Relaxed surfaces of CuAsSe (Pnma)

Miller indices refer to the conventional cell with roughly a = 11.7 Å, b = 3.9 Å, c = 5.6 Å. A slab's termination, or an adsorbate's site, needn't be the most stable one. Unless it was free, the lattice is the bulk crystal's, which may come from another functional.

A (201) slab (24 As, 24 Cu and 24 Se atoms), relaxed in r2SCAN:
72
Lattice="7.8444 0 0 0 16.2054 0 0 0 25.6589" pbc="T T F"
As 2.216 10.081 7.224
As 7.64 10.122 7.208
Cu 2.945 12.261 7.684
Cu 6.894 12.292 7.687
As 2.958 3.164 7.949
As 6.865 3.164 8.016
Se 4.912 13.484 8.055
Se 1 13.573 8.198
Cu 4.915 15.808 8.322
Cu 0.988 15.853 8.545
Se 2.971 0.819 8.636
Se 6.852 0.818 8.689
Se 0.999 6.189 8.691
Se 4.904 6.222 8.731
As 1.02 3.923 9.416
As 4.881 3.944 9.429
Se 2.834 9.499 9.495
Se 6.991 9.525 9.46
Cu 6.891 7.097 9.696
Cu 2.934 7.075 9.757
Cu 4.912 10.339 10.316
As 4.915 12.711 10.376
As 0.989 12.704 10.473
Cu 0.985 10.351 10.739
Cu 2.948 0.239 10.976
Cu 6.874 0.252 11.031
As 2.954 14.1 11.259
As 6.874 14.104 11.269
Cu 1.067 3.566 11.749
Cu 4.831 3.556 11.757
Se 1.006 1.185 12.044
Se 4.894 1.176 12.049
As 6.877 6.901 12.049
As 2.946 6.853 12.108
Se 6.872 4.532 12.56
Se 4.913 9.979 12.741
Se 2.949 4.542 12.865
Se 0.991 9.989 13.046
As 4.917 7.667 13.498
As 0.986 7.62 13.557
Se 2.969 13.344 13.557
Se 6.857 13.335 13.562
Cu 3.031 10.964 13.849
Cu 6.795 10.954 13.857
As 0.989 0.416 14.337
As 4.909 0.42 14.347
Cu 0.988 14.268 14.575
Cu 4.915 14.282 14.63
Cu 6.877 4.169 14.866
As 6.873 1.817 15.133
As 2.948 1.809 15.23
Cu 2.951 4.182 15.29
Cu 4.929 7.446 15.848
Cu 0.972 7.424 15.909
Se 0.871 4.995 16.146
Se 5.029 5.022 16.111
As 2.981 10.577 16.177
As 6.843 10.597 16.19
Se 2.959 8.299 16.875
Se 6.864 8.331 16.915
Se 1.011 13.703 16.916
Se 4.892 13.702 16.97
Cu 6.874 14.872 17.06
Cu 2.947 14.918 17.284
Se 6.863 0.948 17.408
Se 2.951 1.036 17.551
As 0.998 11.357 17.59
As 4.904 11.357 17.657
Cu 0.969 2.228 17.919
Cu 4.917 2.26 17.922
As 0.223 4.399 18.398
As 5.646 4.439 18.382

A (010) slab (12 As, 12 Cu and 12 Se atoms), relaxed in r2SCAN:
36
Lattice="5.5792 0 0 0 11.7517 0 0 0 23.9454" pbc="T T F"
Se 4.812 1.749 6.943
Se 3.557 7.625 6.943
As 4.978 5.698 7.035
As 3.391 11.573 7.035
Cu 3.796 3.739 7.642
Cu 4.573 9.615 7.642
As 2.005 0.2 8.978
Cu 0.41 1.973 8.984
Se 1.897 3.902 9.004
As 0.784 6.076 8.978
Cu 2.38 7.849 8.984
Se 0.892 9.778 9.004
Se 4.706 1.945 11.012
Cu 3.283 3.889 10.958
As 4.823 5.69 11.002
Se 3.662 7.821 11.012
Cu 5.086 9.765 10.958
As 3.546 11.566 11.002
As 2.034 0.186 12.944
Se 1.917 3.931 12.934
As 0.756 6.061 12.944
Se 0.873 9.806 12.934
Cu 0.493 1.987 12.987
Cu 2.296 7.863 12.987
Se 4.687 1.974 14.941
Se 3.682 7.85 14.941
Cu 3.199 3.903 14.962
As 4.795 5.676 14.967
Cu 5.169 9.779 14.962
As 3.574 11.551 14.967
Cu 1.007 2.137 16.303
Cu 1.783 8.013 16.303
As 2.188 0.178 16.91
As 0.601 6.054 16.91
Se 2.022 4.127 17.002
Se 0.768 10.003 17.002

A (011) slab (16 As, 16 Cu and 16 Se atoms), relaxed in r2SCAN:
48
Lattice="6.8199 0 0 0 11.7517 0 0 0 24.8096" pbc="T T F"
As 6.762 6.095 7.069
As 3.352 11.532 7.069
Se 3.524 7.841 7.243
Se 0.114 9.786 7.243
Cu 6.668 1.961 7.695
Cu 3.258 3.915 7.695
Se 4.359 1.867 7.836
Se 0.949 4.009 7.836
As 1.128 0.053 8.001
As 4.538 5.823 8.001
Cu 1.252 7.82 8.032
Cu 4.662 9.807 8.032
Cu 4.406 1.992 10.227
Cu 0.996 3.884 10.227
As 4.635 6.091 10.507
Se 1.291 7.824 10.458
Se 4.701 9.804 10.458
As 1.225 11.536 10.507
As 5.637 0.177 11.145
Se 2.15 1.958 11.089
Se 5.56 3.918 11.089
As 2.227 5.699 11.145
Cu 5.891 7.909 11.335
Cu 2.481 9.719 11.335
Cu 2.137 2.033 13.475
Cu 5.547 3.843 13.475
As 2.39 6.052 13.664
Se 5.877 7.833 13.721
Se 2.467 9.794 13.721
As 5.8 11.575 13.664
As 3.393 0.215 14.302
As 6.802 5.661 14.302
Se 6.736 1.948 14.351
Se 3.326 3.928 14.351
Cu 3.621 7.868 14.582
Cu 0.211 9.76 14.582
Cu 6.775 1.945 16.778
Cu 3.365 3.931 16.778
As 0.079 5.929 16.809
As 3.489 11.699 16.809
Se 3.668 7.743 16.974
Se 0.258 9.884 16.974
Cu 1.359 7.836 17.114
Cu 4.769 9.791 17.114
Se 4.504 1.965 17.567
Se 1.094 3.91 17.567
As 1.266 0.219 17.74
As 4.676 5.656 17.74
